Relaxed structures from a DFT study of these cases:
- rutile TiO2 with 2 Nd for Ti and 1 O vacancy in 16 formula units; lowest arrangement found, stress-free
- anatase TiO2 with 2 Nd for Ti and 1 O vacancy in 16 formula units; lowest arrangement found, stress-free
- α-PbO2-type TiO2 with 2 Nd for Ti and 1 O vacancy in 16 formula units; lowest arrangement found, stress-free
- brookite TiO2 with 2 Nd for Ti and 1 O vacancy in 16 formula units; lowest arrangement found, stress-free

They can include metastable forms, forms that only their symmetry keeps from distorting, and reference structures, such as a clean host or a free molecule. Many lattices were held, and may come from another functional. Learned potentials proposed many of the starting structures, and made any amorphous part.

A crystal, started in the rutile structure (2 Nd, 31 O and 14 Ti atoms), loosely relaxed in PBEsol with the lattice free:
47
Lattice="4.5344 4.5058 6.1522 4.452 4.5603 -6.1315 -4.8643 4.8901 -6.1952" pbc="T T T"
O 0.561 8.64 -10.721
Nd 2.015 6.593 -7.784
O 0.632 8.64 -7.782
Ti -0.419 4.895 -6.366
Ti -0.13 9.243 -6.322
O -3.479 6.269 -6.198
Ti 4.428 4.614 -5.97
O 3.004 7.762 -5.991
O 0.99 6.111 -5.792
O 2.888 12.53 -5.716
O 3.278 10.054 -4.701
O 3.528 5.49 -4.568
O -1.18 5.581 -4.603
Ti 2.019 7.045 -4.595
O 5.212 8.299 -4.623
O 0.692 8.492 -4.638
O 0.815 3.765 -4.505
O 5.542 10.631 -3.58
O -1.45 3.156 -3.433
Ti -0.308 4.721 -3.299
O 5.768 6.012 -3.262
Ti 4.133 9.372 -3.274
Ti 4.405 4.725 -3.053
O 3.089 3.194 -2.965
O 1.21 6.026 -3.022
O 2.942 7.843 -3.009
O 0.968 10.72 -2.985
Ti 0.059 9.061 -2.901
O -1.066 5.398 -1.604
Ti 2.154 6.748 -1.569
O 3.359 10.305 -1.624
Ti 2.144 2.418 -1.505
O 0.768 3.63 -1.455
O 3.643 5.482 -1.503
Nd 6.843 7.028 -1.484
O 0.656 8.196 -1.463
O 5.297 8.789 -1.543
Ti -0.217 4.645 -0.135
O 1.253 6.018 -0.063
O 2.997 7.851 -0.116
O 3.171 3.229 -0.03
O 5.624 5.929 0.317
Ti 1.861 7.277 1.378
Ti 2.092 2.492 1.481
Ti 6.553 6.926 1.691
O 3.279 3.341 2.683
O 3.703 4.926 4.675

A crystal, started in the rutile structure (2 Nd, 31 O and 14 Ti atoms), loosely relaxed in PBEsol with the lattice free:
47
Lattice="4.9952 5.0252 6.0632 5.0505 5.0111 -6.0906 -4.4931 4.5085 -6.0509" pbc="T T T"
Nd 0.827 9.432 -9.087
Ti 2.766 7.26 -7.586
O 1.267 8.393 -7.113
Ti 0.48 4.947 -6.059
O 1.78 6.144 -6.066
O 3.595 8.07 -6.073
Nd 5.284 9.684 -6.095
O 3.966 12.888 -6.076
O 2.294 10.985 -6.031
O 4.076 5.817 -4.839
O 1.142 3.885 -4.59
O -0.585 5.783 -4.609
Ti 2.887 7.295 -4.493
Ti 3.079 12.072 -4.503
O 1.311 8.588 -4.42
O 6.457 8.977 -4.21
O 4.358 10.678 -4.249
Ti 0.555 5.138 -3.128
O 6.754 6.73 -3.061
O 3.749 8.027 -3.08
O -1.84 3.275 -2.965
O 3.402 3.392 -3.047
O 1.955 6.264 -3.047
Ti 0.858 9.801 -3.018
O 2.101 11.104 -3.034
O 6.669 11.403 -2.965
Ti 5.535 10.027 -2.941
O 1.117 3.852 -1.919
O -0.535 5.961 -1.831
Ti 2.552 2.575 -1.594
O 1.38 8.65 -1.61
O 6.209 8.9 -1.465
Ti 2.908 7.323 -1.433
Ti 7.373 7.366 -1.377
O 4.367 10.695 -1.444
O 4.223 5.933 -1.238
Ti 9.7 9.775 -0.15
O 1.422 1.816 -0.054
O 3.251 3.539 -0.013
O 1.974 6.389 -0.03
O 3.727 8.219 0.004
Ti 4.673 4.749 0.127
O 1.375 8.585 1.071
Ti 2.32 2.37 1.354
Ti 2.834 7.364 1.366
O 4.129 5.911 1.649
O 4.06 5.843 4.411

A crystal, started in the rutile structure (2 Nd, 31 O and 14 Ti atoms), relaxed in PBEsol with the lattice free:
47
Lattice="4.5183 4.5126 6.1515 4.4388 4.585 -6.1475 -4.8307 4.8971 -6.2085" pbc="T T T"
O 0.465 8.507 -10.784
O 0.919 10.774 -9.687
Nd 2.548 7.12 -7.797
O 0.744 8.779 -7.744
Nd 1.643 11.476 -7.68
Ti -0.251 4.952 -6.45
O -3.417 6.188 -6.21
Ti -0.125 9.145 -6.248
O 1.198 6.16 -6.065
Ti 4.034 13.893 -6.13
O 2.776 12.486 -5.924
O 3.08 7.915 -5.75
O -1.015 5.764 -4.706
O 3.511 10.189 -4.689
O 3.47 5.42 -4.621
Ti 2.022 6.981 -4.62
O 0.623 8.394 -4.633
O 5.337 8.35 -4.618
O 0.9 3.862 -4.526
O -1.391 3.376 -3.653
Ti -0.218 4.883 -3.36
O 5.808 10.648 -3.391
O -1.585 8.043 -3.322
Ti 4.382 9.402 -3.209
Ti 4.293 4.64 -3.134
O 3.056 3.191 -2.959
O 1.271 6.081 -3.003
O 2.982 7.915 -3.046
O 1.024 10.667 -3.034
Ti 0 8.996 -2.859
O 3.467 10.327 -1.667
O -1.006 5.286 -1.595
O 3.767 5.6 -1.59
Ti 2.354 6.914 -1.597
O 5.229 8.561 -1.601
Ti 2.03 2.294 -1.479
O 0.631 3.445 -1.452
O 0.672 8.213 -1.411
O 3.125 3.243 -0.067
O 1.412 5.97 -0.077
O 2.997 7.943 -0.128
Ti -0.072 4.75 0.015
O 5.458 5.874 0.513
Ti 1.855 7.221 1.356
Ti 2.196 2.395 1.499
Ti 6.526 6.967 1.702
O 3.746 5.043 4.632

A crystal, started in the rutile structure (2 Nd, 31 O and 14 Ti atoms), relaxed in r2SCAN+rVV10 with the lattice free:
47
Lattice="4.5167 4.5096 6.1755 4.4311 4.5894 -6.1724 -4.8151 4.8882 -6.2386" pbc="T T T"
O 0.49 8.502 -10.841
O 0.938 10.761 -9.724
Nd 2.529 7.096 -7.838
O 0.736 8.759 -7.777
Ti -0.262 4.967 -6.468
Ti -0.107 9.126 -6.259
O -3.408 6.191 -6.244
Ti 4.047 13.881 -6.158
O 1.193 6.157 -6.076
O 2.797 12.478 -5.95
O 3.085 7.909 -5.794
O -1.012 5.745 -4.719
O 0.645 8.384 -4.653
O 3.482 10.196 -4.712
O 3.47 5.424 -4.632
Ti 2.061 6.959 -4.64
O 5.317 8.347 -4.634
O 0.919 3.853 -4.544
O -1.367 3.351 -3.665
Ti -0.199 4.864 -3.37
O -1.575 8.052 -3.354
O 5.791 10.643 -3.425
Ti 4.368 9.399 -3.23
Ti 4.305 4.629 -3.136
O 2.979 7.915 -3.063
O 3.064 3.188 -2.974
O 1.272 6.078 -3.024
O 1.025 10.662 -3.046
Ti 0.014 8.985 -2.884
O 3.453 10.338 -1.666
O -1.004 5.295 -1.602
O 3.761 5.608 -1.616
Ti 2.346 6.909 -1.605
O 5.223 8.593 -1.617
Ti 2.036 2.301 -1.485
O 0.647 3.468 -1.476
Nd 6.452 6.617 -1.477
O 0.686 8.201 -1.43
O 3.118 3.253 -0.057
O 1.416 5.962 -0.082
O 3.011 7.933 -0.137
Ti -0.084 4.753 0
O 5.438 5.877 0.514
Ti 1.881 7.207 1.354
Ti 2.185 2.393 1.505
Ti 6.539 6.944 1.709
O 3.74 5.023 4.662

A crystal, started in the rutile structure (2 Nd, 31 O and 14 Ti atoms), relaxed in LDA with the lattice free:
47
Lattice="4.4745 4.4904 6.1058 4.4042 4.5554 -6.1029 -4.7379 4.8202 -6.1574" pbc="T T T"
O 0.504 8.413 -10.706
O 0.953 10.654 -9.629
Nd 2.57 7.068 -7.738
O 0.78 8.679 -7.702
Ti -0.23 4.925 -6.355
O -3.366 6.118 -6.165
Ti -0.091 9.048 -6.211
Ti 4.042 13.759 -6.095
O 1.222 6.107 -6.027
O 2.803 12.367 -5.9
O 3.093 7.854 -5.7
O -0.97 5.695 -4.668
O 3.43 5.378 -4.585
Ti 2.054 6.902 -4.576
O 0.645 8.301 -4.607
O 5.297 8.306 -4.575
O 3.472 10.147 -4.648
O 0.933 3.817 -4.489
O -1.348 3.341 -3.63
O 5.78 10.568 -3.359
Ti -0.151 4.8 -3.305
O -1.523 7.932 -3.29
Ti 4.268 4.591 -3.112
Ti 4.382 9.313 -3.146
O 1.282 6.037 -2.968
O 2.978 7.859 -3.023
O 1.067 10.537 -3.012
O 3.041 3.159 -2.936
Ti 0.055 8.88 -2.842
O -0.978 5.244 -1.568
O 3.762 5.559 -1.564
Ti 2.356 6.863 -1.567
O 5.202 8.521 -1.598
O 3.444 10.248 -1.631
Ti 2.009 2.276 -1.479
O 0.617 3.434 -1.51
Nd 6.383 6.54 -1.47
O 0.721 8.129 -1.372
O 3.078 3.228 -0.077
O 1.438 5.904 -0.075
O 3.02 7.872 -0.116
Ti -0.079 4.734 0.043
O 5.409 5.831 0.517
Ti 1.877 7.141 1.348
Ti 2.186 2.369 1.481
Ti 6.516 6.872 1.682
O 3.706 4.995 4.571

A crystal, started in the columbite structure (Nd2Ti14O31), loosely relaxed in PBEsol with the lattice free:
{"group": "P-1", "cell": {"a": 7.144, "b": 7.309, "c": 9.83, "alpha": 89.87, "beta": 89.54, "gamma": 80.68}, "sites": [["Nd", "2i", 0.1553, 0.5984, 0.3908], ["O", "1h", 0.5, 0.5, 0.5], ["O", "2i", 0.0354, 0.8569, 0.2819], ["O", "2i", 0.0483, 0.3254, 0.9556], ["O", "2i", 0.0618, 0.8195, 0.7918], ["O", "2i", 0.0877, 0.3086, 0.4547], ["O", "2i", 0.1626, 0.4565, 0.7024], ["O", "2i", 0.1723, 0.9454, 0.0405], ["O", "2i", 0.1777, 0.9143, 0.5299], ["O", "2i", 0.1795, 0.4303, 0.1888], ["O", "2i", 0.3274, 0.055, 0.2884], ["O", "2i", 0.3302, 0.5433, 0.9531], ["O", "2i", 0.333, 0.0678, 0.7846], ["O", "2i", 0.418, 0.6788, 0.2215], ["O", "2i", 0.4457, 0.1654, 0.0358], ["O", "2i", 0.446, 0.1608, 0.5404], ["O", "2i", 0.4504, 0.682, 0.7178], ["Ti", "2i", 0.0763, 0.5925, 0.8735], ["Ti", "2i", 0.081, 0.0922, 0.372], ["Ti", "2i", 0.0905, 0.093, 0.875], ["Ti", "2i", 0.4001, 0.3717, 0.6469], ["Ti", "2i", 0.4002, 0.9258, 0.1262], ["Ti", "2i", 0.4132, 0.9049, 0.6286], ["Ti", "2i", 0.4185, 0.3989, 0.1145]]}

A crystal, started in the columbite structure (2 Nd, 31 O and 14 Ti atoms), loosely relaxed in PBEsol with the lattice free:
47
Lattice="4.6262 5.5082 -0.0264 4.6531 -5.5308 -0.1205 0.1589 -0.0844 -9.9641" pbc="T T T"
O 3.577 -0.543 -9.776
O 8.403 -0.631 -9.659
O 3.544 -3.512 -9.577
O 3.689 2.227 -9.454
Ti 7.098 -1.878 -8.816
Ti 2.404 -1.775 -8.796
Ti 4.829 0.961 -8.8
Ti 4.595 -4.591 -8.538
O 6.086 -3.528 -8.067
O 5.876 -0.692 -8.058
O 1.171 -0.645 -7.967
O 6.101 2.062 -8.007
O 3.549 -2.139 -7.234
O 3.754 0.632 -7.199
O 8.34 0.606 -7.067
O 3.466 3.386 -7.056
Ti 4.828 -1.05 -6.444
Ti 6.992 1.858 -6.292
Ti 2.483 1.629 -6.225
Ti 4.662 4.482 -6.196
O 5.927 3.283 -5.666
O 6.089 -2.228 -5.626
O 5.967 0.581 -5.534
O 1.24 0.485 -5.271
O 3.972 -0.622 -4.916
O 3.48 -3.48 -4.689
O 3.511 1.999 -4.689
O 8.442 -0.807 -4.649
Ti 6.928 -1.949 -3.93
Ti 4.843 0.871 -3.925
Ti 4.575 -4.61 -3.81
Nd 2.337 -1.484 -3.692
O 5.864 -3.413 -3.268
O 5.855 -0.784 -3.023
O 5.919 2.012 -2.906
O 3.703 0.314 -2.507
O 0.964 -0.313 -2.276
O 3.402 3.228 -2.207
O 8.102 0.574 -2.149
O 3.556 -2.266 -1.894
Ti 4.706 -0.974 -1.345
Ti 6.976 1.75 -1.307
Nd 2.241 1.424 -1.181
Ti 4.348 4.348 -1.194
O 5.63 0.695 -0.502
O 5.934 -2.063 -0.447
O 5.862 3.466 -0.418

A crystal, started in the columbite structure (2 Nd, 31 O and 14 Ti atoms), relaxed in PBEsol with the lattice free:
47
Lattice="4.6954 5.4233 0.1624 4.7314 -5.4494 0.1211 -0.3056 -0.0419 -10.0516" pbc="T T T"
O 2.913 -3.433 -9.489
O 3.339 -0.67 -9.484
O 2.932 1.939 -9.329
O 8.078 -0.805 -9.175
Ti 2.053 -1.708 -8.717
Ti 4.38 0.9 -8.658
Ti 4.086 -4.525 -8.641
Ti 6.585 -1.842 -8.614
O 5.567 -0.503 -7.954
O 5.266 -3.289 -7.874
O 0.969 -0.354 -7.853
O 5.366 2.231 -7.554
O 2.932 -2.196 -7.188
O 3.438 0.493 -7.002
O 7.914 0.588 -6.819
Ti 1.781 1.193 -6.84
O 7.015 -2.345 -6.641
Ti 6.605 1.778 -6.213
Nd 4.67 -1.374 -5.97
Nd 4.263 4.087 -6.012
O 0.949 0.744 -5.312
O 5.648 0.618 -5.107
O 6.178 3.203 -4.985
O 3.808 -3.056 -4.318
O 3.446 -0.424 -4.177
O 3.564 2.402 -4.22
O 8.159 -0.436 -3.976
Ti 2.341 -1.757 -3.554
Ti 4.585 1.032 -3.571
Ti 4.689 -4.404 -3.528
Ti 7.284 -1.761 -3.036
O 1.018 -0.666 -2.728
O 5.709 -0.734 -2.678
O 6.116 -3.382 -2.59
O 6.02 2.011 -2.615
O 3.362 -2.04 -1.844
O 3.64 0.693 -1.815
O 8.364 0.686 -1.674
O 3.43 3.381 -1.637
Ti 4.681 -0.936 -1.124
Ti 2.293 1.704 -1.033
Ti 7.003 1.764 -1.041
Ti 4.814 4.553 -0.931
O 0.957 0.673 -0.266
O 5.945 -2.057 -0.184
O 5.697 0.685 -0.214
O 5.93 3.383 -0.085

A crystal, started in the columbite structure (2 Nd, 31 O and 14 Ti atoms), loosely relaxed in r2SCAN+rVV10 with the lattice free:
47
Lattice="4.6972 5.4334 0.1556 4.7296 -5.4563 0.1136 -0.2901 -0.0427 -10.054" pbc="T T T"
O 2.936 -3.434 -9.5
O 3.354 -0.67 -9.494
O 2.952 1.944 -9.335
O 8.092 -0.803 -9.187
Ti 4.108 -4.528 -8.655
Ti 2.073 -1.712 -8.72
Ti 4.407 0.905 -8.658
Ti 6.598 -1.843 -8.632
O 5.585 -0.506 -7.964
O 5.281 -3.295 -7.887
O 0.992 -0.351 -7.861
O 5.401 2.232 -7.563
O 2.95 -2.19 -7.191
O 3.46 0.507 -7.005
O 7.93 0.601 -6.837
Ti 1.8 1.195 -6.84
O 7.028 -2.349 -6.656
Ti 6.641 1.791 -6.196
Nd 4.695 -1.381 -5.967
Nd 4.275 4.089 -6.03
O 0.961 0.76 -5.312
O 5.661 0.634 -5.111
O 6.18 3.229 -4.991
O 3.781 -3.079 -4.343
O 3.448 -0.423 -4.186
O 3.562 2.401 -4.227
O 8.155 -0.438 -3.998
Ti 2.34 -1.749 -3.555
Ti 4.586 1.036 -3.576
Ti 4.686 -4.409 -3.536
Ti 7.281 -1.756 -3.056
O 1.014 -0.66 -2.732
O 5.707 -0.73 -2.689
O 6.103 -3.382 -2.604
O 6.015 2.026 -2.622
O 3.368 -2.049 -1.854
O 3.632 0.69 -1.822
O 8.352 0.68 -1.69
O 3.433 3.381 -1.65
Ti 4.676 -0.941 -1.128
Ti 2.293 1.702 -1.036
Ti 6.999 1.763 -1.049
Ti 4.81 4.552 -0.939
O 0.96 0.665 -0.273
O 5.942 -2.066 -0.198
O 5.703 0.68 -0.222
O 5.926 3.383 -0.094

A crystal, started in the columbite structure (2 Nd, 31 O and 14 Ti atoms), loosely relaxed in LDA with the lattice free:
47
Lattice="4.6633 5.376 0.1559 4.6898 -5.3937 0.1126 -0.2901 -0.0439 -9.9528" pbc="T T T"
O 2.901 -3.398 -9.398
O 3.329 -0.662 -9.395
O 2.917 1.917 -9.235
O 8.033 -0.8 -9.095
Ti 4.076 -4.486 -8.561
Ti 2.049 -1.701 -8.638
Ti 4.376 0.896 -8.563
Ti 6.556 -1.83 -8.534
O 5.544 -0.488 -7.884
O 5.231 -3.244 -7.798
O 0.976 -0.34 -7.782
O 5.35 2.221 -7.482
O 2.924 -2.166 -7.112
O 3.437 0.486 -6.928
O 7.871 0.584 -6.761
Ti 1.785 1.175 -6.773
O 6.973 -2.32 -6.589
Ti 6.587 1.773 -6.136
Nd 4.243 4.048 -5.961
Nd 4.661 -1.371 -5.909
O 0.946 0.737 -5.257
O 5.62 0.615 -5.06
O 6.122 3.186 -4.94
O 3.745 -3.037 -4.312
O 3.526 2.383 -4.196
O 3.423 -0.416 -4.148
O 8.092 -0.421 -3.948
Ti 4.646 -4.366 -3.5
Ti 2.328 -1.738 -3.523
Ti 4.556 1.024 -3.542
Ti 7.215 -1.744 -3.026
O 5.656 -0.713 -2.675
O 1.007 -0.646 -2.712
O 6.051 -3.341 -2.58
O 5.967 2.004 -2.598
O 3.337 -2.023 -1.837
O 3.612 0.689 -1.806
O 8.3 0.678 -1.66
O 3.405 3.343 -1.626
Ti 4.644 -0.917 -1.114
Ti 2.276 1.692 -1.02
Ti 6.945 1.759 -1.033
Ti 4.767 4.518 -0.937
O 0.949 0.667 -0.26
O 5.899 -2.037 -0.193
O 5.65 0.677 -0.223
O 5.887 3.349 -0.097

A crystal, started in the brookite structure (2 Nd, 31 O and 14 Ti atoms), loosely relaxed in PBEsol with the lattice free:
47
Lattice="-0.1699 5.5668 5.2737 -0.0261 5.5461 -5.2518 -9.5849 0.1647 0.1288" pbc="T T T"
Nd -1.521 5.239 -4.357
O -9.215 6.549 -4.058
O -4.642 6.293 -3.515
Ti -5.743 4.783 -3.372
O -0.206 3.546 -3.34
O -2.52 7.397 -2.926
O -7.095 3.657 -2.304
O -2.382 4.711 -2.346
O -7.449 6.913 -1.947
Ti -1.336 3.134 -1.772
Ti -3.561 6.038 -1.827
Ti -1.16 9.016 -1.792
O -5.009 4.792 -1.578
O -9.549 2.032 -1.392
O -9.687 7.689 -1.43
O -4.481 7.44 -0.927
O -0.156 4.749 -0.817
Nd -6.289 8.732 -0.844
O -3.106 0.862 -0.459
Ti -6.349 3.815 -0.532
Ti -8.616 6.464 -0.475
Ti -8.202 0.705 -0.363
O -2.337 8.899 -0.269
O -2.179 3.268 -0.07
O -2.622 6.095 -0.032
O -7.46 2.433 0.275
O -7.05 5.279 0.271
O -7.115 10.699 0.433
O -4.945 3.288 0.574
Ti -3.495 7.706 0.611
O -7.756 7.784 0.638
Ti -1.214 4.935 0.714
Ti -3.533 2.191 0.815
O -4.871 9.162 1.08
O -9.693 6.492 1.284
O -4.799 6.527 1.631
O -0.247 3.563 1.743
Ti -8.383 2.473 2.043
Ti -6.372 5.551 2.131
Ti -8.684 8.02 2.268
O -7.245 3.906 2.469
O -2.365 4.752 2.459
O -2.693 7.627 2.451
Ti -3.595 5.958 3.035
O -7.467 6.554 3.159
O -5.128 4.973 3.428
O -9.701 4.913 4.43

A crystal, started in the brookite structure (2 Nd, 31 O and 14 Ti atoms), relaxed in PBEsol with the lattice free:
47
Lattice="-0.06 5.4376 5.1558 -0.0325 5.4883 -5.2095 -9.4814 0.0781 0.0247" pbc="T T T"
Ti -1.212 5.127 -4.491
O -4.561 6.344 -3.575
Ti -5.955 4.984 -3.359
O -0.135 4.148 -3.039
O -7.14 6.312 -2.922
O -2.356 4.865 -2.817
O -2.463 7.63 -2.815
O -6.902 3.734 -2.197
Ti -1.499 3.253 -2.022
Ti -3.493 6.037 -1.861
Ti -1.131 8.72 -1.885
O -9.32 7.535 -1.793
O -0.018 1.982 -1.708
O -4.812 4.773 -1.601
Nd -8.316 5.474 -1.207
O -4.465 7.541 -1.058
O -4.517 2.019 -0.925
Ti -6.023 8.689 -0.773
Ti -5.749 3.401 -0.612
O -1.946 3.533 -0.275
O -7.013 7.295 -0.305
O -2.497 0.703 -0.151
O -2.671 6.053 -0.178
O -2.068 8.796 -0.119
O -7.287 2.188 0.054
O -7.062 9.926 0.294
O -6.838 4.7 0.37
O -0.129 6.078 0.61
Ti -3.567 7.764 0.572
Ti -3.52 2.139 0.838
O -9.399 1.071 0.896
Ti -1.479 4.98 0.917
O -4.833 9.012 0.933
O -4.677 3.598 0.987
Nd -8.288 7.943 1.446
O -0.121 3.656 1.64
O -4.663 6.337 1.675
Ti -8.193 2.437 1.766
Ti -6.01 5.063 1.968
O -2.578 7.499 2.294
O -2.236 4.868 2.577
O -6.889 3.428 2.742
O -7.333 6.14 2.797
Ti -3.636 6.015 3.319
O -4.882 4.746 3.593
O -0.114 4.654 4.334
Ti -8.479 6.329 4.309

A crystal, started in the brookite structure (2 Nd, 31 O and 14 Ti atoms), loosely relaxed in r2SCAN+rVV10 with the lattice free:
47
Lattice="-0.0594 5.4471 5.1589 -0.016 5.4791 -5.1926 -9.4874 0.0634 0.0392" pbc="T T T"
Ti -1.204 5.119 -4.457
O -4.542 6.342 -3.567
Ti -5.942 4.997 -3.36
O -0.133 4.132 -3
O -7.124 6.308 -2.873
O -2.351 4.84 -2.789
O -2.438 7.61 -2.793
O -6.887 3.713 -2.202
Ti -1.484 3.212 -1.986
Ti -3.49 6.023 -1.856
Ti -1.123 8.713 -1.851
O -0.007 1.949 -1.678
O -9.306 7.528 -1.745
O -4.814 4.774 -1.588
Nd -8.329 5.449 -1.186
O -4.455 7.545 -1.047
O -4.514 2.017 -0.921
Ti -6.012 8.687 -0.756
Ti -5.761 3.388 -0.619
O -6.993 7.303 -0.263
O -2.491 0.7 -0.15
O -1.974 3.505 -0.245
O -2.668 6.05 -0.165
O -2.059 8.792 -0.089
O -7.283 2.175 0.071
O -7.048 9.997 0.274
O -6.834 4.687 0.376
O -0.137 6.076 0.625
Ti -3.567 7.759 0.59
Ti -3.504 2.167 0.835
O -9.397 1.045 0.928
Ti -1.486 4.978 0.928
O -4.837 9.011 0.948
O -4.666 3.602 0.993
Nd -8.306 7.927 1.464
O -0.116 3.66 1.642
O -4.659 6.343 1.682
Ti -8.198 2.431 1.782
Ti -6.002 5.063 1.969
O -2.563 7.49 2.308
O -2.237 4.859 2.588
O -6.89 3.432 2.744
O -7.325 6.128 2.813
Ti -3.632 6.017 3.334
O -4.876 4.749 3.596
Ti -8.446 6.278 4.35
O -0.11 4.641 4.361

A crystal, started in the brookite structure (2 Nd, 31 O and 14 Ti atoms), loosely relaxed in LDA with the lattice free:
47
Lattice="-0.052 5.3901 5.1167 -0.0238 5.4073 -5.135 -9.4063 0.0635 0.0253" pbc="T T T"
Ti -1.192 5.046 -4.401
O -4.504 6.267 -3.537
Ti -5.89 4.935 -3.321
O -0.133 4.092 -2.957
O -7.067 6.241 -2.864
O -2.344 4.762 -2.767
O -2.42 7.517 -2.757
O -6.847 3.673 -2.175
Ti -1.472 3.162 -1.955
Ti -3.461 5.959 -1.847
O -9.215 7.444 -1.752
Ti -1.119 8.614 -1.814
O -9.41 1.994 -1.632
O -4.793 4.725 -1.575
Nd -8.26 5.395 -1.184
O -4.419 7.458 -1.036
O -4.467 2.002 -0.917
Ti -5.966 8.591 -0.737
Ti -5.728 3.346 -0.614
O -6.939 7.195 -0.266
O -1.977 3.452 -0.225
O -2.652 5.967 -0.162
O -2.467 0.693 -0.149
O -2.038 8.682 -0.079
O -7.195 2.123 0.052
O -7.011 9.865 0.284
O -6.816 4.604 0.383
O -0.137 6.028 0.619
Ti -3.542 7.655 0.592
Ti -3.46 2.162 0.815
O -9.31 1.039 0.905
Ti -1.47 4.925 0.934
O -4.803 8.909 0.946
O -4.636 3.581 0.986
Nd -8.225 7.842 1.455
O -0.123 3.627 1.61
Ti -8.123 2.423 1.74
O -4.61 6.277 1.663
Ti -5.934 4.994 1.939
O -2.526 7.387 2.286
O -2.208 4.802 2.589
O -6.829 3.394 2.722
O -7.256 6.061 2.775
Ti -3.589 5.959 3.319
O -4.836 4.696 3.563
O -0.098 4.588 4.323
Ti -8.353 6.198 4.304
